Relaxed surfaces of PGeNO3 (P1)

Miller indices refer to the conventional cell with roughly a = 4.6 Å, b = 4.8 Å, c = 5.1 Å, alpha = 58.5°, beta = 63.0°, gamma = 89.9°. A slab's termination, or an adsorbate's site, needn't be the most stable one. Unless it was free, the lattice is the bulk crystal's, which may come from another functional.

A (110) slab (5 Ge, 5 N, 15 O and 5 P atoms), relaxed in r2SCAN with the first 12 atoms held:
30
Lattice="5.1091 0 0 -0.4183 6.8085 0 0 0 25.8497" pbc="T T F"
Ge 4.32 1.797 10.882
P 1.828 3.377 10.878
O 0.924 2.143 11.2
N 3.316 3.157 11.253
O 1.258 4.626 11.628
O 4.098 0.283 11.798
Ge 1.387 5.194 13.306
P 4.004 6.774 13.302
O 3.1 5.54 13.623
N 0.383 6.554 13.677
O 3.852 1.214 14.052
O 1.165 3.681 14.221
O 4.303 0.18 6.931
P 4.681 0.068 8.331
Ge 1.77 5.432 8.848
N 0.702 6.728 8.771
O 3.481 5.604 9.027
O 4.179 1.296 9.201
O 1.483 3.762 9.377
P 1.506 3.326 15.714
Ge 3.987 1.747 15.753
O 0.606 2.098 16.03
N 2.995 3.135 16.067
O 0.869 4.548 16.494
O 3.858 0.196 16.597
Ge 1.087 5.534 17.923
P 3.993 0.088 18.209
O 2.746 5.515 18.41
N -0.031 6.551 18.664
O 3.417 1.265 18.853

A (1-11) slab (5 Ge, 5 N, 15 O and 5 P atoms), relaxed in r2SCAN with the first 12 atoms held:
30
Lattice="5.1009 0 0 -0.4489 6.7862 0 0 0 25.9274" pbc="T T F"
Ge 0.199 1.798 10.895
P 2.817 3.392 10.886
O 1.3 3.159 11.194
N 3.641 2.132 11.256
O 3.133 4.716 11.67
O 0.803 0.408 11.821
Ge 2.688 5.187 13.331
P 0.205 6.781 13.321
O 3.789 6.548 13.629
N 1.029 5.521 13.692
O 0.97 1.319 14.106
O 3.292 3.797 14.257
O 0.498 0.44 6.896
P 0.311 0.124 8.301
O 3.403 6.671 8.707
Ge 2.245 5.414 8.865
N 0.559 5.559 8.92
O 0.64 1.36 9.249
O 2.951 3.881 9.388
P 3.124 3.318 15.74
Ge 0.514 1.748 15.783
O 1.607 3.141 16.041
N 3.924 2.038 16.064
O 0.986 0.281 16.616
O 3.578 4.581 16.596
Ge 2.931 5.533 17.91
P 1.019 0.103 18.218
N 1.311 5.464 18.412
O 4.147 6.518 18.604
O 1.411 1.345 18.88

A (1-10) slab (10 Ge, 10 N, 30 O and 10 P atoms), relaxed in r2SCAN with the first 32 atoms held:
60
Lattice="6.801 0 0 0.366 7.2833 0 0 0 30.9212" pbc="T T F"
O 3.966 1.017 11.274
O 0.749 4.659 11.274
N 5.837 2.989 12.288
N 2.619 6.631 12.288
P 3.564 0.145 12.507
P 0.347 3.786 12.507
O 1.647 2.962 12.821
O 5.231 6.604 12.821
O 3.432 1.075 13.758
O 7.015 4.717 13.758
Ge 2.147 2.158 14.332
Ge 5.73 5.8 14.332
O 0.72 1.159 14.679
O 4.303 4.801 14.679
N 2.59 3.131 15.693
N 6.173 6.773 15.693
P 0.317 0.287 15.911
P 3.901 3.928 15.911
O 5.201 3.104 16.225
O 1.984 6.746 16.225
O 0.185 1.217 17.163
O 3.769 4.859 17.163
Ge 5.701 2.3 17.736
Ge 2.484 5.942 17.736
O 4.274 1.301 18.083
O 1.056 4.943 18.083
N 6.144 3.273 19.097
N 2.926 6.915 19.097
P 3.872 0.429 19.316
P 0.654 4.071 19.316
O 1.955 3.246 19.63
O 5.538 6.888 19.63
O 6.802 3.746 7.174
Ge 1.406 2.478 7.288
O 0.388 0.965 7.871
O 4.127 4.477 7.905
Ge 5.87 4.869 8.03
N 5.987 6.412 8.754
N 2.216 2.915 8.854
P 0.094 0.038 9.041
P 3.55 3.637 9.114
O 4.862 2.798 9.448
O 1.742 6.486 9.394
O 6.641 0.869 10.346
O 3.475 4.58 10.37
Ge 5.403 1.988 10.948
Ge 2.182 5.668 10.925
O 0.477 4.987 20.549
O 3.775 1.396 20.558
Ge 2.433 2.416 21.147
Ge 6.007 6.063 21.167
O 1.201 1.21 21.477
O 4.535 5.139 21.457
O 2.504 6.295 22.219
N 2.57 3.706 22.341
N 6.742 6.84 22.544
P 3.418 5.033 22.574
P 1.039 0.149 22.659
O 1.44 0.706 23.962
O 3.933 5.07 23.958

A (111) slab (10 Ge, 10 N, 30 O and 10 P atoms), relaxed in r2SCAN with the first 32 atoms held:
60
Lattice="6.8214 0 0 0.32 7.2854 0 0 0 30.8654" pbc="T T F"
O 1.769 0.455 11.258
O 5.339 4.098 11.258
P 6.515 3.154 11.668
P 3.265 6.796 11.668
O 4.226 0.378 11.901
O 0.976 4.021 11.901
N 6.205 2.305 12.927
N 2.954 5.947 12.927
Ge 4.786 1.372 13.262
Ge 1.535 5.014 13.262
O 3.289 2.216 13.736
O 6.86 5.859 13.736
O 5.026 0.291 14.651
O 1.776 3.934 14.651
P 2.952 2.99 15.062
P 6.522 6.632 15.062
O 0.663 0.214 15.294
O 4.233 3.857 15.294
N 2.641 2.14 16.32
N 6.211 5.783 16.32
Ge 1.222 1.208 16.655
Ge 4.793 4.85 16.655
O 6.547 2.052 17.129
O 3.296 5.695 17.129
O 1.462 0.127 18.044
O 5.033 3.77 18.044
P 6.209 2.826 18.455
P 2.958 6.468 18.455
O 3.92 0.05 18.687
O 0.669 3.693 18.687
N 5.898 1.976 19.714
N 2.647 5.619 19.714
O 3.441 2.354 7.014
O 6.123 6.86 6.965
P 6.057 0.098 8.322
P 3.99 2.489 8.376
O 0.694 0.693 8.466
O 4.785 3.853 8.558
O 5.095 1.346 8.661
N 6.271 6.264 9.459
N 2.933 2.451 9.566
Ge 1.495 1.491 9.813
Ge 5.011 5.082 9.801
O 6.896 2.402 10.368
O 3.553 5.974 10.353
Ge 1.193 4.748 20.003
Ge 4.467 1.034 20.057
O 6.561 5.665 20.45
O 2.977 1.908 20.5
O 1.427 3.64 21.364
O 4.964 7.225 21.465
P 2.644 2.739 21.797
P 6.142 6.264 21.851
O 3.876 3.589 22.078
O 0.535 7.215 22.226
Ge 0.445 1.558 22.832
N 2.136 1.881 23.025
N 5.968 5.228 22.967
O 5.859 2.271 23.437
Ge 4.937 3.918 23.603
